Relaxed crystal structures

TaW3N6 (P63/mcm), relaxed in r2SCAN:
{"group": "P6_3/mcm", "cell": {"a": 5.011, "c": 10.273}, "sites": [["W", "6g", 0.3468, 0, 0.25], ["Ta", "2b", 0, 0, 0], ["N", "12k", 0.678, 0, 0.1286]]}

TiW3N6 (P63/mcm), relaxed in r2SCAN:
{"group": "P6_3/mcm", "cell": {"a": 5.025, "c": 10.13}, "sites": [["W", "6g", 0.3507, 0, 0.25], ["Ti", "2b", 0, 0, 0], ["N", "12k", 0.685, 0, 0.1296]]}

TiRe3N6 (P63/mcm), relaxed in r2SCAN:
{"group": "P6_3/mcm", "cell": {"a": 4.892, "c": 10.331}, "sites": [["Re", "6g", 0.3408, 0, 0.25], ["Ti", "2b", 0, 0, 0], ["N", "12k", 0.6756, 0, 0.129]]}

TaRe3N6 (P63/mcm), relaxed in r2SCAN:
{"group": "P6_3/mcm", "cell": {"a": 4.951, "c": 10.375}, "sites": [["Re", "6g", 0.35, 0, 0.25], ["Ta", "2b", 0, 0, 0], ["N", "12k", 0.6782, 0, 0.1288]]}

Ta3W8N16 (P-3m1), no spin, relaxed in r2SCAN:
{"group": "P-3m1", "cell": {"a": 5.849, "c": 10.425}, "sites": [["Ta", "3e", 0.5, 0, 0], ["W", "6i", 0.1651, 0.8349, 0.2594], ["W", "2d", "2/3", "1/3", 0.2642], ["N", "6i", 0.8317, 0.1683, 0.1267], ["N", "2d", "1/3", "2/3", 0.1277], ["N", "6i", 0.8357, 0.1643, 0.3661], ["N", "2d", "1/3", "2/3", 0.3646]]}

Ti2TaRe5N12 (Amm2), relaxed in r2SCAN:
{"group": "Amm2", "cell": {"a": 10.345, "b": 8.459, "c": 4.924}, "sites": [["Ta", "2a", 0, 0, 0.3381], ["Re", "4d", 0, 0.1704, 0.828], ["N", "4c", 0.1232, 0, 0.679], ["N", "8f", 0.1232, 0.3345, 0.6556], ["Ti", "4c", 0.2367, 0, 0.0023], ["Re", "2b", 0.5, 0, 0.6625], ["Re", "4e", 0.5, 0.1687, 0.1686], ["N", "4c", 0.3795, 0, 0.3241], ["N", "8f", 0.3797, 0.3383, 0.3379]]}

Ti2Ta3Re3N12 (P-62m), relaxed in r2SCAN:
{"group": "P-62m", "cell": {"a": 5.03, "c": 10.327}, "sites": [["Ta", "3f", 0.3498, 0, 0], ["N", "6i", 0.6868, 0, 0.1223], ["Ti", "2e", 0, 0, 0.2325], ["N", "6i", 0.322, 0, 0.3819], ["Re", "3g", 0.6623, 0, 0.5]]}

TiTa5Re10N24 (C2/m), relaxed in r2SCAN:
{"group": "C2/m", "cell": {"a": 4.977, "b": 8.532, "c": 20.713, "beta": 90}, "sites": [["Ti", "2a", 0, 0, 0], ["N", "4i", 0.6808, 0, 0.063], ["N", "8j", 0.6542, 0.3349, 0.0631], ["Ta", "4i", 0.3385, 0, 0.1227], ["Re", "8j", 0.8279, 0.1705, 0.1237], ["N", "4i", 0.6751, 0, 0.1856], ["N", "8j", 0.658, 0.3335, 0.1857], ["Ta", "4i", 0.0026, 0, 0.2435], ["N", "4i", 0.3226, 0, 0.3144], ["N", "8j", 0.3416, 0.3402, 0.3149], ["Re", "4i", 0.6537, 0, 0.3745], ["Re", "8j", 0.1747, 0.1722, 0.3745], ["N", "4i", 0.323, 0, 0.4354], ["N", "8j", 0.3402, 0.3386, 0.4349], ["Ta", "2c", 0, 0, 0.5]]}

TiTa5Re10N24 (C2/m), relaxed in PBEsol:
{"group": "C2/m", "cell": {"a": 4.953, "b": 8.505, "c": 20.602, "beta": 90}, "sites": [["Ti", "2a", 0, 0, 0], ["N", "4i", 0.679, 0, 0.0625], ["N", "8j", 0.6538, 0.3337, 0.0625], ["Ta", "4i", 0.3369, 0, 0.1225], ["Re", "8j", 0.8269, 0.1703, 0.1234], ["N", "4i", 0.6727, 0, 0.1855], ["N", "8j", 0.6578, 0.3318, 0.1856], ["Ta", "4i", 0.0029, 0, 0.2433], ["N", "4i", 0.3231, 0, 0.314], ["N", "8j", 0.339, 0.3394, 0.3143], ["Re", "4i", 0.6536, 0, 0.3744], ["Re", "8j", 0.1727, 0.1726, 0.3743], ["N", "4i", 0.3243, 0, 0.4354], ["N", "8j", 0.3376, 0.3376, 0.4352], ["Ta", "2c", 0, 0, 0.5]]}

TiTa5Re10N24 (C2), relaxed in r2SCAN:
{"group": "C2", "cell": {"a": 4.974, "b": 8.539, "c": 20.738, "beta": 90.01}, "sites": [["Ti", "2a", 0, 0.0001, 0], ["N", "4c", 0.6809, 0, 0.0629], ["N", "4c", 0.6543, 0.335, 0.063], ["N", "4c", 0.6543, 0.665, 0.063], ["Ta", "4c", 0.3389, 0, 0.1224], ["Re", "4c", 0.8279, 0.1705, 0.1236], ["Re", "4c", 0.8279, 0.8295, 0.1235], ["N", "4c", 0.6751, 0.0001, 0.1854], ["N", "4c", 0.6581, 0.3337, 0.1855], ["N", "4c", 0.6586, 0.6663, 0.1855], ["Ta", "4c", 0.0031, 0.0001, 0.2425], ["N", "4c", 0.3241, -0.0021, 0.3146], ["N", "4c", 0.3358, 0.3395, 0.3147], ["N", "4c", 0.3411, 0.6624, 0.3147], ["Re", "4c", 0.6658, 0.0031, 0.3743], ["Re", "4c", 0.1716, 0.1655, 0.3741], ["Re", "4c", 0.1622, 0.8313, 0.3741], ["N", "4c", 0.3233, 0.3346, 0.4344], ["N", "4c", 0.3405, 0.6706, 0.4343], ["N", "4c", 0.3361, 0.9946, 0.4342], ["Ta", "2b", 0, 0.3333, 0.5]]}

TiTa5Re10N24 (P-1), relaxed in r2SCAN:
{"group": "P-1", "cell": {"a": 9.979, "b": 4.935, "c": 20.693, "alpha": 90.02, "beta": 89.94, "gamma": 120.35}, "sites": [["Ti", "2i", 0.2501, -0.0007, -0.0001], ["N", "2i", 0.0907, -0.0003, 0.0632], ["N", "2i", 0.5901, 0.0001, 0.0628], ["N", "2i", 0.2444, 0.669, 0.0631], ["N", "2i", 0.7443, 0.6703, 0.063], ["N", "2i", 0.4095, 0.3304, 0.0632], ["N", "2i", 0.9095, 0.3299, 0.063], ["Ta", "2i", 0.4186, -0.0002, 0.1228], ["Ta", "2i", 0.9196, -0.0001, 0.1226], ["Re", "2i", 0.2491, 0.3403, 0.124], ["Re", "2i", 0.7487, 0.3409, 0.1235], ["Re", "2i", 0.079, 0.6591, 0.1238], ["Re", "2i", 0.5781, 0.6592, 0.1237], ["N", "2i", 0.0881, -0.0011, 0.186], ["N", "2i", 0.5863, 0.0007, 0.1855], ["N", "2i", 0.2452, 0.6657, 0.1858], ["N", "2i", 0.7453, 0.6676, 0.1857], ["N", "2i", 0.4113, 0.3315, 0.186], ["N", "2i", 0.9125, 0.3345, 0.1855], ["Ta", "2i", 0.2498, -0.0026, 0.2451], ["Ta", "2i", 0.7511, 0.0026, 0.2422], ["N", "2i", 0.4144, -0.0041, 0.3149], ["N", "2i", 0.9092, 0.0022, 0.3127], ["N", "2i", 0.0927, 0.6798, 0.3165], ["N", "2i", 0.5904, 0.6812, 0.3142], ["N", "2i", 0.251, 0.3083, 0.3159], ["N", "2i", 0.751, 0.3276, 0.3151], ["Re", "2i", 0.0665, -0.0037, 0.3745], ["Re", "2i", 0.4283, 0.3428, 0.3746], ["Re", "2i", 0.2549, 0.6476, 0.3747], ["Re", "2i", 0.5822, 1.0013, 0.3747], ["Re", "2i", 0.9192, 0.3399, 0.3747], ["Re", "2i", 0.7497, 0.6684, 0.3749], ["N", "2i", 0.4164, -0.0038, 0.4347], ["N", "2i", 0.9084, 0.0027, 0.4376], ["N", "2i", 0.0893, 0.6733, 0.4341], ["N", "2i", 0.5898, 0.6808, 0.4359], ["N", "2i", 0.2509, 0.3136, 0.4351], ["N", "2i", 0.7507, 0.3294, 0.4346], ["Ta", "2i", 0.2487, -0.0081, 0.4956]]}

Pt2Ti4N3 (P-3m1), relaxed in PBEsol:
{"group": "P-3m1", "cell": {"a": 2.926, "c": 13.751}, "sites": [["N", "1a", 0, 0, 0], ["Ti", "2d", "1/3", "2/3", 0.0915], ["N", "2d", "2/3", "1/3", 0.1795], ["Ti", "2c", 0, 0, 0.2633], ["Pt", "2d", "1/3", "2/3", 0.4147]]}

Au2Ta4N3 (P63/mmc), relaxed in PBEsol:
{"group": "P6_3/mmc", "cell": {"a": 2.932, "c": 30.962}, "sites": [["Au", "4f", "1/3", "2/3", 0.0389], ["Ta", "4e", 0, 0, 0.1111], ["N", "4f", "1/3", "2/3", 0.1578], ["Ta", "4e", 0, 0, 0.2036], ["N", "2c", "1/3", "2/3", 0.25]]}

Pt2Ta4N3 (P63/mmc), relaxed in PBEsol:
{"group": "P6_3/mmc", "cell": {"a": 2.903, "c": 30.593}, "sites": [["Pt", "4f", "1/3", "2/3", 0.0386], ["Ta", "4e", 0, 0, 0.1086], ["N", "4f", "1/3", "2/3", 0.1565], ["Ta", "4e", 0, 0, 0.2029], ["N", "2c", "1/3", "2/3", 0.25]]}

Au2Ta4N3 (P63/mmc), relaxed in r2SCAN:
{"group": "P6_3/mmc", "cell": {"a": 2.948, "c": 31.177}, "sites": [["Au", "4f", "1/3", "2/3", 0.0392], ["Ta", "4e", 0, 0, 0.1114], ["N", "4f", "1/3", "2/3", 0.1581], ["Ta", "4e", 0, 0, 0.2037], ["N", "2c", "1/3", "2/3", 0.25]]}

Au2Ti7N6 (P-3m1), relaxed in r2SCAN:
{"group": "P-3m1", "cell": {"a": 3.003, "c": 21.227}, "sites": [["Ti", "1a", 0, 0, 0], ["N", "2d", "1/3", "2/3", 0.0578], ["Ti", "2d", "2/3", "1/3", 0.1145], ["N", "2c", 0, 0, 0.1722], ["Ti", "2d", "1/3", "2/3", 0.2306], ["N", "2d", "2/3", "1/3", 0.2885], ["Ti", "2c", 0, 0, 0.3407], ["Au", "2d", "1/3", "2/3", 0.4433]]}

Au2Ta4N3 (P63/mmc), relaxed in PBEsol:
{"group": "P6_3/mmc", "cell": {"a": 2.921, "c": 31.328}, "sites": [["Au", "4f", "1/3", "2/3", 0.0381], ["Ta", "4e", 0, 0, 0.1123], ["N", "4f", "2/3", "1/3", 0.1588], ["Ta", "4e", 0, 0, 0.204], ["N", "2d", "2/3", "1/3", 0.25]]}

Au2Ta12N11 (P63/mmc), relaxed in r2SCAN:
{"group": "P6_3/mmc", "cell": {"a": 2.936, "c": 77.725}, "sites": [["Au", "4f", "1/3", "2/3", 0.0156], ["Ta", "4e", 0, 0, 0.0458], ["Ta", "4e", 0, 0, 0.0829], ["Ta", "4e", 0, 0, 0.1201], ["Ta", "4e", 0, 0, 0.1572], ["Ta", "4e", 0, 0, 0.1943], ["Ta", "4e", 0, 0, 0.2314], ["N", "4f", "2/3", "1/3", 0.0647], ["N", "4f", "2/3", "1/3", 0.1016], ["N", "4f", "2/3", "1/3", 0.1387], ["N", "4f", "2/3", "1/3", 0.1758], ["N", "4f", "2/3", "1/3", 0.2129], ["N", "2d", "2/3", "1/3", 0.25]]}

Au2Ta12N11 (R-3m), relaxed in r2SCAN:
{"group": "R-3m", "cell": {"a": 2.941, "c": 115.817}, "sites": [["N", "3a", 0, 0, 0], ["N", "6c", 0, 0, 0.0246], ["N", "6c", 0, 0, 0.0495], ["N", "6c", 0, 0, 0.0744], ["N", "6c", 0, 0, 0.0992], ["N", "6c", 0, 0, 0.124], ["Au", "6c", 0, 0, 0.1561], ["Ta", "6c", 0, 0, 0.3455], ["Ta", "6c", 0, 0, 0.3704], ["Ta", "6c", 0, 0, 0.3953], ["Ta", "6c", 0, 0, 0.4202], ["Ta", "6c", 0, 0, 0.4451], ["Ta", "6c", 0, 0, 0.47]]}
